Relaxed structures from a DFT study of the coherent interface of Ir(111) with Ru(0001)

They can include metastable forms and reference structures, such as a clean host or a free molecule. Learned potentials proposed many of the starting structures, and made any amorphous part.

A slab (Ir47Ru48), relaxed in r2SCAN with the first 12 atoms held:
95
Lattice="8.1561 4.7089 0 -8.1561 4.7089 0 0 0 28.1364" pbc="T T F"
Ru -1.38 2.355 22.136
Ru 1.339 2.355 22.136
Ru 4.058 2.355 22.136
Ru -5.458 4.71 22.136
Ru -2.739 4.71 22.136
Ru -0.02 4.71 22.136
Ru 2.698 4.71 22.136
Ru 5.417 4.71 22.136
Ru 8.136 4.71 22.136
Ru -1.38 7.064 22.136
Ru 1.339 7.064 22.136
Ru 4.058 7.064 22.136
Ir -1.38 2.355 7.102
Ir 1.339 2.366 7.114
Ir 4.058 2.355 7.102
Ir -5.458 4.708 7.098
Ir -2.749 4.704 7.114
Ir -0.02 4.711 7.098
Ir 2.697 4.711 7.098
Ir 5.427 4.704 7.114
Ir 8.136 4.708 7.098
Ir -1.378 7.064 7.098
Ir 1.339 7.064 7.099
Ir 4.056 7.064 7.098
Ir -0.022 1.566 9.273
Ir 2.7 1.566 9.273
Ir -4.104 3.922 9.278
Ir -1.375 3.926 9.273
Ir 1.339 3.931 9.278
Ir 4.053 3.926 9.273
Ir 6.781 3.922 9.278
Ir -2.736 6.283 9.273
Ir -0.015 6.282 9.271
Ir 2.693 6.282 9.271
Ir 5.414 6.283 9.273
Ir 1.339 8.628 9.271
Ir -2.744 3.146 11.472
Ir -0.012 3.141 11.472
Ir 2.69 3.141 11.472
Ir 5.422 3.146 11.472
Ir -6.817 5.474 11.48
Ir -4.095 5.487 11.472
Ir -1.362 5.505 11.48
Ir 1.339 5.513 11.495
Ir 4.04 5.505 11.48
Ir 6.773 5.487 11.472
Ir -0.004 7.84 11.495
Ir 2.682 7.84 11.495
Ir -1.38 2.355 13.693
Ir 1.339 2.351 13.698
Ir 4.058 2.355 13.693
Ir -5.476 4.685 13.696
Ir -2.736 4.712 13.698
Ir -0.008 4.738 13.696
Ir 2.686 4.738 13.696
Ir 5.414 4.712 13.698
Ir -1.349 7.061 13.696
Ir 4.027 7.061 13.696
Ir -0.002 9.394 13.696
Ru -6.817 5.478 15.843
Ru -1.366 5.503 15.843
Ru 1.339 5.537 15.839
Ru 4.044 5.503 15.843
Ru 0.017 7.827 15.839
Ru 2.661 7.827 15.839
Ru -2.739 3.141 15.856
Ru -0.019 3.139 15.856
Ru 2.697 3.139 15.856
Ru 5.417 3.141 15.856
Ru -4.097 5.494 15.856
Ru 6.775 5.494 15.856
Ru 1.339 7.064 17.941
Ru -1.38 2.355 17.962
Ru 1.339 2.353 17.955
Ru 4.058 2.355 17.962
Ru -5.459 4.705 17.958
Ru -2.737 4.711 17.955
Ru -0.017 4.713 17.958
Ru 2.695 4.713 17.958
Ru 5.415 4.711 17.955
Ru 8.137 4.705 17.958
Ru -1.375 7.065 17.958
Ru 4.053 7.065 17.958
Ru 1.339 0.783 20.082
Ru -2.739 3.141 20.095
Ru -0.019 3.14 20.095
Ru 2.697 3.14 20.095
Ru 5.417 3.141 20.095
Ru -4.098 5.494 20.095
Ru -1.378 5.496 20.082
Ru 1.339 5.499 20.092
Ru 4.056 5.496 20.082
Ru 6.775 5.494 20.095
Ru -0.016 7.847 20.092
Ru 2.694 7.847 20.092

A slab (Ir48Ru48), relaxed in r2SCAN with the first 12 atoms held:
96
Lattice="8.1561 4.7089 0 -8.1561 4.7089 0 0 0 28.1364" pbc="T T F"
Ru -1.365 2.354 22.136
Ru 1.353 2.354 22.136
Ru 4.072 2.354 22.136
Ru -5.443 4.709 22.136
Ru -2.725 4.709 22.136
Ru -0.006 4.709 22.136
Ru 2.713 4.709 22.136
Ru 5.431 4.709 22.136
Ru 8.15 4.709 22.136
Ru -1.365 7.063 22.136
Ru 1.353 7.063 22.136
Ru 4.072 7.063 22.136
Ir 1.353 0.785 7.067
Ir -2.725 3.139 7.067
Ir -0.006 3.139 7.067
Ir 2.713 3.139 7.067
Ir 5.431 3.139 7.067
Ir -4.084 5.494 7.067
Ir -1.365 5.494 7.067
Ir 1.353 5.494 7.067
Ir 4.072 5.494 7.067
Ir 6.791 5.494 7.067
Ir -0.006 7.848 7.067
Ir 2.713 7.848 7.067
Ir -1.365 2.354 9.234
Ir 1.353 2.354 9.234
Ir 4.072 2.354 9.234
Ir -5.443 4.709 9.234
Ir -2.725 4.709 9.234
Ir -0.006 4.709 9.234
Ir 2.713 4.709 9.234
Ir 5.431 4.709 9.234
Ir 8.15 4.709 9.234
Ir -1.365 7.063 9.234
Ir 1.353 7.063 9.234
Ir 4.072 7.063 9.234
Ir -0.006 1.569 11.432
Ir 2.713 1.569 11.432
Ir -4.084 3.924 11.432
Ir -1.365 3.924 11.432
Ir 1.353 3.924 11.432
Ir 4.072 3.924 11.432
Ir 6.791 3.924 11.432
Ir -2.725 6.278 11.432
Ir -0.006 6.278 11.432
Ir 2.713 6.278 11.432
Ir 5.431 6.278 11.432
Ir 1.353 8.633 11.432
Ir -1.365 2.354 13.68
Ir 1.353 2.354 13.68
Ir 4.072 2.354 13.68
Ir -5.443 4.709 13.68
Ir -2.725 4.709 13.68
Ir -0.006 4.709 13.68
Ir 2.713 4.709 13.68
Ir 5.431 4.709 13.68
Ir 8.15 4.709 13.68
Ir -1.365 7.063 13.68
Ir 1.353 7.063 13.68
Ir 4.072 7.063 13.68
Ru -0.006 1.569 15.839
Ru 2.713 1.569 15.839
Ru -4.084 3.924 15.839
Ru -1.365 3.924 15.839
Ru 1.353 3.924 15.839
Ru 4.072 3.924 15.839
Ru 6.791 3.924 15.839
Ru -2.725 6.278 15.839
Ru -0.006 6.278 15.839
Ru 2.713 6.278 15.839
Ru 5.431 6.278 15.839
Ru 1.353 8.633 15.839
Ru -1.365 2.354 17.958
Ru 1.353 2.354 17.958
Ru 4.072 2.354 17.958
Ru -5.443 4.709 17.958
Ru -2.725 4.709 17.958
Ru -0.006 4.709 17.958
Ru 2.713 4.709 17.958
Ru 5.431 4.709 17.958
Ru 8.15 4.709 17.958
Ru -1.365 7.063 17.958
Ru 1.353 7.063 17.958
Ru 4.072 7.063 17.958
Ru -0.006 1.569 20.091
Ru 2.713 1.569 20.091
Ru -4.084 3.924 20.091
Ru -1.365 3.924 20.091
Ru 1.353 3.924 20.091
Ru 4.072 3.924 20.091
Ru 6.791 3.924 20.091
Ru -2.725 6.278 20.091
Ru -0.006 6.278 20.091
Ru 2.713 6.278 20.091
Ru 5.431 6.278 20.091
Ru 1.353 8.633 20.091

A slab (Ir49Ru48), relaxed in r2SCAN with the first 12 atoms held:
97
Lattice="8.1561 4.7089 0 -8.1561 4.7089 0 0 0 28.1364" pbc="T T F"
Ru -1.367 2.353 22.136
Ru 1.352 2.353 22.136
Ru 4.071 2.353 22.136
Ru -5.445 4.707 22.136
Ru -2.726 4.707 22.136
Ru -0.007 4.707 22.136
Ru 2.712 4.707 22.136
Ru 5.43 4.707 22.136
Ru 8.149 4.707 22.136
Ru -1.367 7.062 22.136
Ru 1.352 7.062 22.136
Ru 4.071 7.062 22.136
Ir -0.047 0.04 6.836
Ir -1.406 2.371 6.809
Ir 1.297 2.385 6.85
Ir 4.02 2.381 6.818
Ir -5.494 4.738 6.818
Ir -2.776 4.736 6.822
Ir -0.042 4.733 6.809
Ir 2.656 4.721 6.836
Ir 5.382 4.711 6.79
Ir -1.408 7.09 6.814
Ir 1.325 7.102 6.79
Ir 4.026 7.084 6.814
Ir 5.397 6.25 8.926
Ir 0 6.319 8.926
Ir -0.056 1.599 9.035
Ir 2.657 1.6 9.018
Ir -1.406 3.945 8.993
Ir 1.301 3.949 9.035
Ir -4.158 3.951 8.961
Ir 4.015 3.951 9.003
Ir 6.749 3.953 9.01
Ir -2.787 6.326 8.961
Ir 2.665 6.297 9.01
Ir 1.299 8.665 9.003
Ir -2.909 3.026 11.009
Ir -1.361 5.707 11.009
Ir 1.299 0.805 11.238
Ir -0.037 3.155 11.243
Ir 2.666 3.173 11.238
Ir 5.366 3.176 11.223
Ir -4.093 5.496 11.242
Ir 4.022 5.492 11.23
Ir -0.031 7.889 11.23
Ir 2.646 7.883 11.223
Ir -1.415 0.817 11.258
Ir 1.298 5.517 11.258
Ir -2.039 4.311 12.835
Ir 3.994 2.522 13.416
Ir -5.629 4.689 13.416
Ir -4.062 2.403 13.521
Ir 1.32 2.372 13.547
Ir 2.742 4.764 13.549
Ir -1.398 7.016 13.521
Ir -0.041 9.362 13.549
Ir 5.419 4.702 13.553
Ir 1.351 7.075 13.553
Ir -1.327 2.139 13.696
Ir 0.198 4.78 13.696
Ir -3.403 5.099 14.428
Ru 0.027 1.568 15.799
Ru 2.691 1.58 15.795
Ru -1.366 3.922 15.799
Ru 1.369 3.893 15.799
Ru 4.044 3.938 15.765
Ru 6.809 3.944 15.781
Ru 2.703 6.25 15.781
Ru -0.025 6.31 15.791
Ru 5.393 6.276 15.791
Ru 1.325 8.647 15.765
Ru -4.298 3.708 16.048
Ru -2.646 6.568 16.048
Ru -0.011 0.013 17.939
Ru -1.371 2.357 17.918
Ru -2.735 4.712 17.948
Ru -0.013 4.709 17.918
Ru 2.697 4.703 17.939
Ru 5.426 4.711 17.947
Ru 1.347 7.064 17.947
Ru 1.354 2.352 17.962
Ru 4.031 2.385 17.992
Ru -5.493 4.726 17.992
Ru 4.083 6.984 18.037
Ru -1.293 7.09 18.037
Ru -2.702 1.56 20.114
Ru -0.013 1.571 20.086
Ru 2.705 1.572 20.104
Ru -4.09 3.922 20.091
Ru -1.367 3.923 20.079
Ru 1.347 3.927 20.086
Ru 4.064 3.934 20.088
Ru 6.793 3.939 20.092
Ru -2.728 6.282 20.091
Ru 0.011 6.261 20.114
Ru 2.699 6.266 20.092
Ru 1.339 8.632 20.088

A slab (Ir48Ru48), relaxed in r2SCAN with the first 12 atoms held:
96
Lattice="8.1561 4.7089 0 -8.1561 4.7089 0 0 0 28.1364" pbc="T T F"
Ru -1.365 2.355 22.136
Ru 1.353 2.355 22.136
Ru 4.072 2.355 22.136
Ru -5.443 4.709 22.136
Ru -2.725 4.709 22.136
Ru -0.006 4.709 22.136
Ru 2.713 4.709 22.136
Ru 5.431 4.709 22.136
Ru 8.15 4.709 22.136
Ru -1.365 7.064 22.136
Ru 1.353 7.064 22.136
Ru 4.072 7.064 22.136
Ir -1.365 2.355 7.045
Ir 1.353 2.355 7.045
Ir 4.072 2.355 7.045
Ir -5.443 4.709 7.045
Ir -2.725 4.709 7.045
Ir -0.006 4.709 7.045
Ir 2.713 4.709 7.045
Ir 5.431 4.709 7.045
Ir 8.15 4.709 7.045
Ir -1.365 7.064 7.045
Ir 1.353 7.064 7.045
Ir 4.072 7.064 7.045
Ir -0.006 1.57 9.217
Ir 2.713 1.57 9.217
Ir -4.084 3.924 9.217
Ir -1.365 3.924 9.217
Ir 1.353 3.924 9.217
Ir 4.072 3.924 9.217
Ir 6.791 3.924 9.217
Ir -2.725 6.279 9.217
Ir -0.006 6.279 9.217
Ir 2.713 6.279 9.217
Ir 5.431 6.279 9.217
Ir 1.353 8.633 9.217
Ir 1.353 0.785 11.42
Ir -2.725 3.14 11.42
Ir -0.006 3.14 11.42
Ir 2.713 3.14 11.42
Ir 5.431 3.14 11.42
Ir -4.084 5.494 11.42
Ir -1.365 5.494 11.42
Ir 1.353 5.494 11.42
Ir 4.072 5.494 11.42
Ir 6.791 5.494 11.42
Ir -0.006 7.848 11.42
Ir 2.713 7.848 11.42
Ir -1.365 2.355 13.67
Ir 1.353 2.355 13.67
Ir 4.072 2.355 13.67
Ir -5.443 4.709 13.67
Ir -2.725 4.709 13.67
Ir -0.006 4.709 13.67
Ir 2.713 4.709 13.67
Ir 5.431 4.709 13.67
Ir 8.15 4.709 13.67
Ir -1.365 7.064 13.67
Ir 1.353 7.064 13.67
Ir 4.072 7.064 13.67
Ru -0.006 1.57 15.844
Ru 2.713 1.57 15.844
Ru -4.084 3.924 15.844
Ru -1.365 3.924 15.844
Ru 1.353 3.924 15.844
Ru 4.072 3.924 15.844
Ru 6.791 3.924 15.844
Ru -2.725 6.279 15.844
Ru -0.006 6.279 15.844
Ru 2.713 6.279 15.844
Ru 5.431 6.279 15.844
Ru 1.353 8.633 15.844
Ru -1.365 2.355 17.961
Ru 1.353 2.355 17.961
Ru 4.072 2.355 17.961
Ru -5.443 4.709 17.961
Ru -2.725 4.709 17.961
Ru -0.006 4.709 17.961
Ru 2.713 4.709 17.961
Ru 5.431 4.709 17.961
Ru 8.15 4.709 17.961
Ru -1.365 7.064 17.961
Ru 1.353 7.064 17.961
Ru 4.072 7.064 17.961
Ru -0.006 1.57 20.091
Ru 2.713 1.57 20.091
Ru -4.084 3.924 20.091
Ru -1.365 3.924 20.091
Ru 1.353 3.924 20.091
Ru 4.072 3.924 20.091
Ru 6.791 3.924 20.091
Ru -2.725 6.279 20.091
Ru -0.006 6.279 20.091
Ru 2.713 6.279 20.091
Ru 5.431 6.279 20.091
Ru 1.353 8.633 20.091

A slab (Ir48Ru48), relaxed in r2SCAN with the first 12 atoms held:
96
Lattice="8.1561 4.7089 0 -8.1561 4.7089 0 0 0 28.1364" pbc="T T F"
Ru -1.373 2.355 22.136
Ru 1.346 2.355 22.136
Ru 4.064 2.355 22.136
Ru -5.451 4.709 22.136
Ru -2.732 4.709 22.136
Ru -0.014 4.709 22.136
Ru 2.705 4.709 22.136
Ru 5.424 4.709 22.136
Ru 8.142 4.709 22.136
Ru -1.373 7.064 22.136
Ru 1.346 7.064 22.136
Ru 4.064 7.064 22.136
Ir -1.373 2.355 7.052
Ir 1.346 2.355 7.052
Ir 4.064 2.355 7.052
Ir -5.451 4.709 7.052
Ir -2.732 4.709 7.052
Ir -0.014 4.709 7.052
Ir 2.705 4.709 7.052
Ir 5.424 4.709 7.052
Ir 8.142 4.709 7.052
Ir -1.373 7.064 7.052
Ir 1.346 7.064 7.052
Ir 4.064 7.064 7.052
Ir -0.014 1.57 9.226
Ir 2.705 1.57 9.226
Ir -4.092 3.924 9.226
Ir -1.373 3.924 9.226
Ir 1.346 3.924 9.226
Ir 4.064 3.924 9.226
Ir 6.783 3.924 9.226
Ir -2.732 6.279 9.226
Ir -0.014 6.279 9.226
Ir 2.705 6.279 9.226
Ir 5.424 6.279 9.226
Ir 1.346 8.633 9.226
Ir 1.346 0.785 11.428
Ir -2.732 3.14 11.428
Ir -0.014 3.14 11.428
Ir 2.705 3.14 11.428
Ir 5.424 3.14 11.428
Ir -4.092 5.494 11.428
Ir -1.373 5.494 11.428
Ir 1.346 5.494 11.428
Ir 4.064 5.494 11.428
Ir 6.783 5.494 11.428
Ir -0.014 7.849 11.428
Ir 2.705 7.849 11.428
Ir -1.373 2.355 13.67
Ir 1.346 2.355 13.67
Ir 4.064 2.355 13.67
Ir -5.451 4.709 13.67
Ir -2.732 4.709 13.67
Ir -0.014 4.709 13.67
Ir 2.705 4.709 13.67
Ir 5.424 4.709 13.67
Ir 8.142 4.709 13.67
Ir -1.373 7.064 13.67
Ir 1.346 7.064 13.67
Ir 4.064 7.064 13.67
Ru 1.346 0.785 15.846
Ru -2.732 3.14 15.846
Ru -0.014 3.14 15.846
Ru 2.705 3.14 15.846
Ru 5.424 3.14 15.846
Ru -4.092 5.494 15.846
Ru -1.373 5.494 15.846
Ru 1.346 5.494 15.846
Ru 4.064 5.494 15.846
Ru 6.783 5.494 15.846
Ru -0.014 7.849 15.846
Ru 2.705 7.849 15.846
Ru -1.373 2.355 17.956
Ru 1.346 2.355 17.956
Ru 4.064 2.355 17.956
Ru -5.451 4.709 17.956
Ru -2.732 4.709 17.956
Ru -0.014 4.709 17.956
Ru 2.705 4.709 17.956
Ru 5.424 4.709 17.956
Ru 8.142 4.709 17.956
Ru -1.373 7.064 17.956
Ru 1.346 7.064 17.956
Ru 4.064 7.064 17.956
Ru 1.346 0.785 20.088
Ru -2.732 3.14 20.088
Ru -0.014 3.14 20.088
Ru 2.705 3.14 20.088
Ru 5.424 3.14 20.088
Ru -4.092 5.494 20.088
Ru -1.373 5.494 20.088
Ru 1.346 5.494 20.088
Ru 4.064 5.494 20.088
Ru 6.783 5.494 20.088
Ru -0.014 7.849 20.088
Ru 2.705 7.849 20.088

A periodic cell (Ir72Ru48), relaxed in r2SCAN with the first 24 atoms held:
120
Lattice="8.1561 4.7089 0 -8.1561 4.7089 0 0 0 21.8295" pbc="T T T"
Ir -0.007 1.571 1.082
Ir 2.712 1.571 1.082
Ir -4.085 3.925 1.082
Ir -1.366 3.925 1.082
Ir 1.352 3.925 1.082
Ir 4.071 3.925 1.082
Ir 6.79 3.925 1.082
Ir -2.726 6.28 1.082
Ir -0.007 6.28 1.082
Ir 2.712 6.28 1.082
Ir 5.43 6.28 1.082
Ir 1.352 8.634 1.082
Ru -1.366 2.356 20.739
Ru 1.352 2.356 20.739
Ru 4.071 2.356 20.739
Ru -5.445 4.71 20.739
Ru -2.726 4.71 20.739
Ru -0.007 4.71 20.739
Ru 2.712 4.71 20.739
Ru 5.43 4.71 20.739
Ru 8.149 4.71 20.739
Ru -1.366 7.065 20.739
Ru 1.352 7.065 20.739
Ru 4.071 7.065 20.739
Ir 1.352 0.786 3.331
Ir -2.726 3.14 3.331
Ir -0.007 3.14 3.331
Ir 2.712 3.14 3.331
Ir 5.43 3.14 3.331
Ir -4.085 5.495 3.331
Ir -1.366 5.495 3.331
Ir 1.352 5.495 3.331
Ir 4.071 5.495 3.331
Ir 6.79 5.495 3.331
Ir -0.007 7.849 3.331
Ir 2.712 7.849 3.331
Ir -1.366 2.356 5.546
Ir 1.352 2.356 5.546
Ir 4.071 2.356 5.546
Ir -5.445 4.71 5.546
Ir -2.726 4.71 5.546
Ir -0.007 4.71 5.546
Ir 2.712 4.71 5.546
Ir 5.43 4.71 5.546
Ir 8.149 4.71 5.546
Ir -1.366 7.065 5.546
Ir 1.352 7.065 5.546
Ir 4.071 7.065 5.546
Ir -0.007 1.571 7.765
Ir 2.712 1.571 7.765
Ir -4.085 3.925 7.765
Ir -1.366 3.925 7.765
Ir 1.352 3.925 7.765
Ir 4.071 3.925 7.765
Ir 6.79 3.925 7.765
Ir -2.726 6.28 7.765
Ir -0.007 6.28 7.765
Ir 2.712 6.28 7.765
Ir 5.43 6.28 7.765
Ir 1.352 8.634 7.765
Ir 1.352 0.786 9.979
Ir -2.726 3.14 9.979
Ir -0.007 3.14 9.979
Ir 2.712 3.14 9.979
Ir 5.43 3.14 9.979
Ir -4.085 5.495 9.979
Ir -1.366 5.495 9.979
Ir 1.352 5.495 9.979
Ir 4.071 5.495 9.979
Ir 6.79 5.495 9.979
Ir -0.007 7.849 9.979
Ir 2.712 7.849 9.979
Ir -1.366 2.356 12.228
Ir 1.352 2.356 12.228
Ir 4.071 2.356 12.228
Ir -5.445 4.71 12.228
Ir -2.726 4.71 12.228
Ir -0.007 4.71 12.228
Ir 2.712 4.71 12.228
Ir 5.43 4.71 12.228
Ir 8.149 4.71 12.228
Ir -1.366 7.065 12.228
Ir 1.352 7.065 12.228
Ir 4.071 7.065 12.228
Ru -0.007 1.571 14.4
Ru 2.712 1.571 14.4
Ru -4.085 3.925 14.4
Ru -1.366 3.925 14.4
Ru 1.352 3.925 14.4
Ru 4.071 3.925 14.4
Ru 6.79 3.925 14.4
Ru -2.726 6.28 14.4
Ru -0.007 6.28 14.4
Ru 2.712 6.28 14.4
Ru 5.43 6.28 14.4
Ru 1.352 8.634 14.4
Ru -1.366 2.356 16.51
Ru 1.352 2.356 16.51
Ru 4.071 2.356 16.51
Ru -5.445 4.71 16.51
Ru -2.726 4.71 16.51
Ru -0.007 4.71 16.51
Ru 2.712 4.71 16.51
Ru 5.43 4.71 16.51
Ru 8.149 4.71 16.51
Ru -1.366 7.065 16.51
Ru 1.352 7.065 16.51
Ru 4.071 7.065 16.51
Ru -0.007 1.571 18.629
Ru 2.712 1.571 18.629
Ru -4.085 3.925 18.629
Ru -1.366 3.925 18.629
Ru 1.352 3.925 18.629
Ru 4.071 3.925 18.629
Ru 6.79 3.925 18.629
Ru -2.726 6.28 18.629
Ru -0.007 6.28 18.629
Ru 2.712 6.28 18.629
Ru 5.43 6.28 18.629
Ru 1.352 8.634 18.629

A periodic cell (Ir71Ru48), relaxed in r2SCAN with the first 24 atoms held:
119
Lattice="8.1561 4.7089 0 -8.1561 4.7089 0 0 0 21.8295" pbc="T T T"
Ir -0.006 1.57 1.082
Ir 2.713 1.57 1.082
Ir -4.084 3.924 1.082
Ir -1.365 3.924 1.082
Ir 1.354 3.924 1.082
Ir 4.072 3.924 1.082
Ir 6.791 3.924 1.082
Ir -2.725 6.278 1.082
Ir -0.006 6.278 1.082
Ir 2.713 6.278 1.082
Ir 5.432 6.278 1.082
Ir 1.354 8.633 1.082
Ru -1.365 2.354 20.739
Ru 1.354 2.354 20.739
Ru 4.072 2.354 20.739
Ru -5.443 4.709 20.739
Ru -2.725 4.709 20.739
Ru -0.006 4.709 20.739
Ru 2.713 4.709 20.739
Ru 5.432 4.709 20.739
Ru 8.15 4.709 20.739
Ru -1.365 7.063 20.739
Ru 1.354 7.063 20.739
Ru 4.072 7.063 20.739
Ir 1.353 0.785 3.331
Ir -2.725 3.139 3.333
Ir -0.006 3.145 3.345
Ir 2.713 3.139 3.333
Ir 5.431 3.139 3.331
Ir -4.089 5.491 3.345
Ir -1.366 5.494 3.331
Ir 1.354 5.494 3.331
Ir 4.077 5.491 3.345
Ir 6.791 5.494 3.331
Ir -0.006 7.848 3.338
Ir 2.713 7.848 3.331
Ir 8.15 4.706 5.549
Ir -1.363 7.065 5.549
Ir 1.351 7.065 5.549
Ir -1.367 2.348 5.551
Ir 1.355 2.348 5.551
Ir 4.077 2.359 5.551
Ir -5.447 4.707 5.554
Ir -2.719 4.71 5.551
Ir -0.006 4.713 5.554
Ir 2.707 4.71 5.551
Ir 5.436 4.707 5.554
Ir 4.068 7.068 5.551
Ir -0.006 1.552 7.781
Ir -4.086 3.929 7.77
Ir -1.36 3.923 7.77
Ir 1.348 3.923 7.77
Ir 4.074 3.929 7.77
Ir -5.44 6.274 7.77
Ir -2.709 6.287 7.781
Ir -0.006 6.301 7.79
Ir 2.698 6.287 7.781
Ir 5.428 6.274 7.77
Ir -1.345 8.622 7.79
Ir 1.334 8.622 7.79
Ir -2.725 3.139 9.978
Ir -0.006 3.139 9.978
Ir 2.713 3.139 9.978
Ir -6.824 5.456 9.975
Ir -4.084 5.493 9.978
Ir -1.344 5.531 9.975
Ir 1.332 5.531 9.975
Ir 4.073 5.493 9.978
Ir 6.813 5.456 9.975
Ir -2.681 7.848 9.975
Ir 2.669 7.848 9.975
Ir -1.36 2.356 12.218
Ir 1.348 2.356 12.218
Ir -5.459 4.7 12.206
Ir -2.729 4.713 12.218
Ir -0.006 4.727 12.206
Ir 2.717 4.713 12.218
Ir 5.447 4.7 12.206
Ir -4.082 7.058 12.218
Ir -1.354 7.07 12.199
Ir 1.342 7.07 12.199
Ir 4.071 7.058 12.218
Ir -0.006 9.404 12.199
Ru -0.006 1.554 14.378
Ru 2.713 1.566 14.39
Ru -4.087 3.925 14.39
Ru -1.363 3.926 14.39
Ru 1.351 3.926 14.39
Ru 4.075 3.925 14.39
Ru 6.792 3.923 14.397
Ru -2.711 6.286 14.378
Ru -0.006 6.28 14.397
Ru 2.699 6.286 14.378
Ru 5.432 6.275 14.39
Ru 1.352 8.632 14.397
Ru -1.364 2.355 16.497
Ru 1.352 2.355 16.497
Ru 4.073 2.353 16.497
Ru -5.445 4.708 16.499
Ru -2.725 4.71 16.497
Ru -0.006 4.711 16.499
Ru 2.714 4.71 16.497
Ru 5.433 4.708 16.499
Ru 8.15 4.707 16.505
Ru -1.363 7.064 16.505
Ru 1.352 7.064 16.505
Ru 4.072 7.062 16.497
Ru -0.006 1.57 18.623
Ru 2.714 1.57 18.623
Ru -4.083 3.924 18.623
Ru -1.365 3.923 18.623
Ru 1.353 3.923 18.623
Ru 4.072 3.924 18.623
Ru 6.789 3.925 18.625
Ru -2.725 6.278 18.623
Ru -0.006 6.277 18.625
Ru 2.713 6.278 18.623
Ru 5.431 6.279 18.623
Ru 1.355 8.634 18.625

A periodic cell (Ir71Ru48), relaxed in r2SCAN with the first 24 atoms held:
119
Lattice="8.1561 4.7089 0 -8.1561 4.7089 0 0 0 21.8295" pbc="T T T"
Ir -0.006 1.57 1.082
Ir 2.712 1.57 1.082
Ir -4.084 3.925 1.082
Ir -1.366 3.925 1.082
Ir 1.353 3.925 1.082
Ir 4.072 3.925 1.082
Ir 6.79 3.925 1.082
Ir -2.725 6.279 1.082
Ir -0.006 6.279 1.082
Ir 2.712 6.279 1.082
Ir 5.431 6.279 1.082
Ir 1.353 8.633 1.082
Ru -1.366 2.355 20.739
Ru 1.353 2.355 20.739
Ru 4.072 2.355 20.739
Ru -5.444 4.709 20.739
Ru -2.725 4.709 20.739
Ru -0.006 4.709 20.739
Ru 2.712 4.709 20.739
Ru 5.431 4.709 20.739
Ru 8.15 4.709 20.739
Ru -1.366 7.064 20.739
Ru 1.353 7.064 20.739
Ru 4.072 7.064 20.739
Ir 1.353 0.786 3.336
Ir -2.725 3.14 3.336
Ir -0.006 3.14 3.336
Ir 2.712 3.14 3.336
Ir 5.431 3.14 3.336
Ir -4.084 5.494 3.336
Ir -1.367 5.494 3.336
Ir 1.353 5.494 3.334
Ir 4.072 5.494 3.336
Ir 6.79 5.494 3.336
Ir -0.006 7.849 3.334
Ir 2.712 7.849 3.334
Ir -1.366 2.355 5.552
Ir 1.353 2.361 5.562
Ir 4.072 2.355 5.552
Ir -5.444 4.71 5.551
Ir -2.731 4.706 5.562
Ir -0.007 4.71 5.551
Ir 2.713 4.71 5.551
Ir 5.436 4.706 5.562
Ir 8.15 4.71 5.551
Ir -1.366 7.063 5.551
Ir 1.353 7.064 5.556
Ir 4.072 7.063 5.551
Ir -0.007 1.565 7.774
Ir -4.09 3.922 7.78
Ir -1.361 3.926 7.774
Ir 1.353 3.931 7.78
Ir 4.067 3.926 7.774
Ir -5.443 6.274 7.774
Ir -2.721 6.282 7.774
Ir -0.004 6.281 7.773
Ir 2.71 6.281 7.773
Ir 5.427 6.282 7.774
Ir -1.36 8.63 7.78
Ir 1.353 8.63 7.773
Ir -2.726 3.146 9.987
Ir 0 3.137 9.987
Ir 2.706 3.137 9.987
Ir 5.432 3.146 9.987
Ir -6.803 5.478 9.998
Ir -4.079 5.49 9.987
Ir -1.352 5.502 9.998
Ir 1.353 5.516 10.015
Ir 4.058 5.502 9.998
Ir 6.785 5.49 9.987
Ir 0.012 7.838 10.015
Ir 2.694 7.838 10.015
Ir -1.366 2.355 12.227
Ir 1.353 2.353 12.234
Ir 4.072 2.355 12.227
Ir -5.464 4.68 12.228
Ir -2.724 4.71 12.234
Ir 0.009 4.742 12.228
Ir 2.697 4.742 12.228
Ir 5.43 4.71 12.234
Ir -1.33 7.061 12.228
Ir 4.036 7.061 12.228
Ir 0.014 9.389 12.228
Ru -0.006 1.575 14.398
Ru 2.712 1.575 14.398
Ru -4.097 3.917 14.38
Ru -1.37 3.922 14.398
Ru 1.353 3.939 14.38
Ru 4.076 3.922 14.398
Ru -2.729 6.276 14.398
Ru 0.03 6.3 14.378
Ru 2.676 6.3 14.378
Ru 5.435 6.276 14.398
Ru -1.353 8.626 14.38
Ru 1.353 8.591 14.378
Ru -1.366 2.355 16.507
Ru 1.353 2.358 16.5
Ru 4.072 2.355 16.507
Ru -5.449 4.706 16.497
Ru -2.728 4.708 16.5
Ru -0.006 4.716 16.497
Ru 2.712 4.716 16.497
Ru 5.434 4.708 16.5
Ru -1.36 7.061 16.497
Ru 1.353 7.064 16.495
Ru 4.066 7.061 16.497
Ru -0.001 9.415 16.497
Ru -0.005 1.571 18.627
Ru 2.711 1.571 18.627
Ru -4.086 3.923 18.616
Ru -1.367 3.925 18.627
Ru 1.353 3.927 18.616
Ru 4.073 3.925 18.627
Ru 6.792 3.923 18.616
Ru -2.725 6.278 18.627
Ru -0.006 6.28 18.626
Ru 2.711 6.28 18.626
Ru 5.431 6.278 18.627
Ru 1.353 8.632 18.626
